Relaxed crystal structures

YZr2Te3 (I4/mmm), relaxed in r2SCAN+rVV10:
{"group": "I4/mmm", "cell": {"a": 4.05, "c": 20.313}, "sites": [["Y", "2a", 0, 0, 0], ["Zr", "4e", 0, 0, 0.2972], ["Te", "2b", 0, 0, 0.5], ["Te", "4e", 0, 0, 0.1536]]}

YZr2Te3 (Pmmn), relaxed in r2SCAN+rVV10:
{"group": "Pmmn", "origin": 2, "cell": {"a": 3.884, "b": 23.656, "c": 6.763}, "sites": [["Y", "4e", 0.25, 0.0005, 0.2224], ["Zr", "4e", 0.25, 0.1715, 0.9109], ["Zr", "4e", 0.25, 0.6705, 0.5794], ["Te", "2a", 0.25, 0.25, 0.5808], ["Te", "2b", 0.25, 0.75, 0.9146], ["Te", "4e", 0.25, 0.087, 0.5814], ["Te", "4e", 0.25, 0.5942, 0.9155]]}

YZr2Te3 (P63/mmc), relaxed in r2SCAN+rVV10:
{"group": "P6_3/mmc", "cell": {"a": 3.853, "c": 23.762}, "sites": [["Y", "2a", 0, 0, 0], ["Zr", "4e", 0, 0, 0.1694], ["Te", "4f", "1/3", "2/3", 0.0892], ["Te", "2d", "2/3", "1/3", 0.25]]}

YZr2Te3 (P-6m2), relaxed in r2SCAN+rVV10:
{"group": "P-6m2", "cell": {"a": 3.882, "c": 11.778}, "sites": [["Y", "1a", 0, 0, 0], ["Zr", "2g", 0, 0, 0.3394], ["Te", "2h", "1/3", "2/3", 0.1801], ["Te", "1d", "1/3", "2/3", 0.5]]}

YZr2Te3 (P-62m), relaxed in r2SCAN+rVV10:
{"group": "P-62m", "cell": {"a": 6.729, "c": 3.918}, "sites": [["Y", "1a", 0, 0, 0], ["Zr", "2c", "1/3", "2/3", 0], ["Te", "3g", 0.3446, 0, 0.5]]}

YZr2Te3 (P63/mmc), relaxed in r2SCAN+rVV10:
{"group": "P6_3/mmc", "cell": {"a": 3.901, "c": 46.554}, "sites": [["Te", "2a", 0, 0, 0], ["Y", "4f", "1/3", "2/3", 0.0432], ["Te", "4f", "2/3", "1/3", 0.0881], ["Zr", "4f", "1/3", "2/3", 0.1283], ["Te", "4f", "2/3", "1/3", 0.1689], ["Zr", "4f", "1/3", "2/3", 0.2094], ["Te", "2d", "2/3", "1/3", 0.25]]}

YZr2Te3 (Pmm2), relaxed in r2SCAN+rVV10:
{"group": "Pmm2", "cell": {"a": 3.914, "b": 3.892, "c": 20.197}, "sites": [["Y", "1a", 0, 0, 0], ["Te", "1c", 0.5, 0, 0.1187], ["Y", "1b", 0, 0.5, 0.1823], ["Te", "1d", 0.5, 0.5, 0.2992], ["Zr", "1a", 0, 0, 0.3552], ["Te", "1c", 0.5, 0, 0.4618], ["Zr", "1b", 0, 0.5, 0.5128], ["Te", "1d", 0.5, 0.5, 0.6209], ["Zr", "1a", 0, 0, 0.6729], ["Te", "1c", 0.5, 0, 0.7805], ["Zr", "1b", 0, 0.5, 0.8304], ["Te", "1d", 0.5, 0.5, 0.9395]]}

YZr2Te3 (Imm2), relaxed in r2SCAN+rVV10:
{"group": "Imm2", "cell": {"a": 7.864, "b": 3.874, "c": 20.16}, "sites": [["Y", "2a", 0, 0, 0.992], ["Y", "2b", 0, 0.5, 0.1618], ["Zr", "2a", 0, 0, 0.3271], ["Zr", "2b", 0, 0.5, 0.4906], ["Zr", "2a", 0, 0, 0.6638], ["Zr", "2b", 0, 0.5, 0.8282], ["Te", "4c", 0.2666, 0, 0.1048], ["Te", "4c", 0.2401, 0, 0.4359], ["Te", "4c", 0.2459, 0, 0.7741]]}

YZr2Te3 (C2/m), relaxed in r2SCAN+rVV10:
{"group": "C2/m", "cell": {"a": 20.242, "b": 3.895, "c": 10.315, "beta": 130.55}, "sites": [["Y", "2a", 0, 0, 0], ["Y", "2d", 0, 0.5, 0.5], ["Zr", "4i", 0.3279, 0, 0.0092], ["Zr", "4i", 0.1803, 0, 0.4999], ["Te", "4i", 0.1945, 0, 0.2374], ["Te", "4i", 0.5326, 0, 0.2577], ["Te", "4i", 0.8581, 0, 0.2566]]}

YZr2Te3 (P-6m2), relaxed in r2SCAN+rVV10:
{"group": "P-6m2", "cell": {"a": 3.883, "c": 23.537}, "sites": [["Te", "1c", "1/3", "2/3", 0], ["Y", "2g", 0, 0, 0.0885], ["Te", "2h", "1/3", "2/3", 0.1789], ["Zr", "2g", 0, 0, 0.2583], ["Te", "2h", "1/3", "2/3", 0.339], ["Zr", "2g", 0, 0, 0.4193], ["Te", "1d", "1/3", "2/3", 0.5]]}

YZr2Te3 (Amm2), relaxed in r2SCAN+rVV10:
{"group": "Amm2", "cell": {"a": 3.913, "b": 3.888, "c": 20.232}, "sites": [["Y", "2a", 0, 0, 0], ["Zr", "2a", 0, 0, 0.6738], ["Zr", "2a", 0, 0, 0.3297], ["Te", "2b", 0.5, 0, 0.1175], ["Te", "2b", 0.5, 0, 0.7802], ["Te", "2b", 0.5, 0, 0.4392]]}

YZr2Te3 (Imm2), relaxed in r2SCAN+rVV10:
{"group": "Imm2", "cell": {"a": 3.912, "b": 3.892, "c": 40.401}, "sites": [["Y", "2a", 0, 0, 0], ["Te", "2b", 0, 0.5, 0.0589], ["Y", "2b", 0, 0.5, 0.5912], ["Te", "2a", 0, 0, 0.1493], ["Zr", "2a", 0, 0, 0.6773], ["Te", "2b", 0, 0.5, 0.2307], ["Zr", "2b", 0, 0.5, 0.7563], ["Te", "2a", 0, 0, 0.3104], ["Zr", "2a", 0, 0, 0.8365], ["Te", "2b", 0, 0.5, 0.3902], ["Zr", "2b", 0, 0.5, 0.9152], ["Te", "2a", 0, 0, 0.4698]]}

YZr2Te3 (P-6m2), relaxed in r2SCAN+rVV10:
{"group": "P-6m2", "cell": {"a": 3.888, "c": 152.69}, "sites": [["Y", "1a", 0, 0, 0], ["Y", "2g", 0, 0, 0.0273], ["Y", "2g", 0, 0, 0.0546], ["Y", "2g", 0, 0, 0.082], ["Y", "2g", 0, 0, 0.1093], ["Y", "2g", 0, 0, 0.1366], ["Y", "2g", 0, 0, 0.1638], ["Te", "2h", "1/3", "2/3", 0.0137], ["Te", "2h", "1/3", "2/3", 0.041], ["Te", "2h", "1/3", "2/3", 0.0683], ["Te", "2h", "1/3", "2/3", 0.0956], ["Te", "2h", "1/3", "2/3", 0.1229], ["Te", "2h", "1/3", "2/3", 0.1503], ["Te", "2h", "1/3", "2/3", 0.1778], ["Zr", "2g", 0, 0, 0.19], ["Zr", "2g", 0, 0, 0.2148], ["Zr", "2g", 0, 0, 0.2397], ["Zr", "2g", 0, 0, 0.2645], ["Zr", "2g", 0, 0, 0.2893], ["Zr", "2g", 0, 0, 0.3141], ["Zr", "2g", 0, 0, 0.3388], ["Zr", "2g", 0, 0, 0.3636], ["Zr", "2g", 0, 0, 0.3884], ["Zr", "2g", 0, 0, 0.4132], ["Zr", "2g", 0, 0, 0.438], ["Zr", "2g", 0, 0, 0.4628], ["Zr", "2g", 0, 0, 0.4876], ["Te", "2h", "1/3", "2/3", 0.2025], ["Te", "2h", "1/3", "2/3", 0.2273], ["Te", "2h", "1/3", "2/3", 0.2521], ["Te", "2h", "1/3", "2/3", 0.2769], ["Te", "2h", "1/3", "2/3", 0.3017], ["Te", "2h", "1/3", "2/3", 0.3264], ["Te", "2h", "1/3", "2/3", 0.3512], ["Te", "2h", "1/3", "2/3", 0.376], ["Te", "2h", "1/3", "2/3", 0.4008], ["Te", "2h", "1/3", "2/3", 0.4256], ["Te", "2h", "1/3", "2/3", 0.4504], ["Te", "2h", "1/3", "2/3", 0.4752], ["Te", "1d", "1/3", "2/3", 0.5]]}

YZr2Te3 (Cm), relaxed in r2SCAN+rVV10:
{"group": "Cm", "cell": {"a": 10.316, "b": 3.884, "c": 20.174, "beta": 130.45}, "sites": [["Y", "2a", 0, 0, 0.996], ["Y", "2a", 0.5072, 0, 0.1708], ["Zr", "2a", 0.0081, 0, 0.3433], ["Zr", "2a", 0.5033, 0, 0.5041], ["Zr", "2a", -0.0026, 0, 0.6662], ["Zr", "2a", 0.4942, 0, 0.8284], ["Te", "2a", 0.2689, 0, 0.2055], ["Te", "2a", 0.7581, 0, 0.3698], ["Te", "2a", 0.253, 0, 0.5325], ["Te", "2a", 0.7468, 0, 0.6939], ["Te", "2a", 0.2363, 0, 0.8533], ["Te", "2a", 0.7491, 0, 0.0236]]}
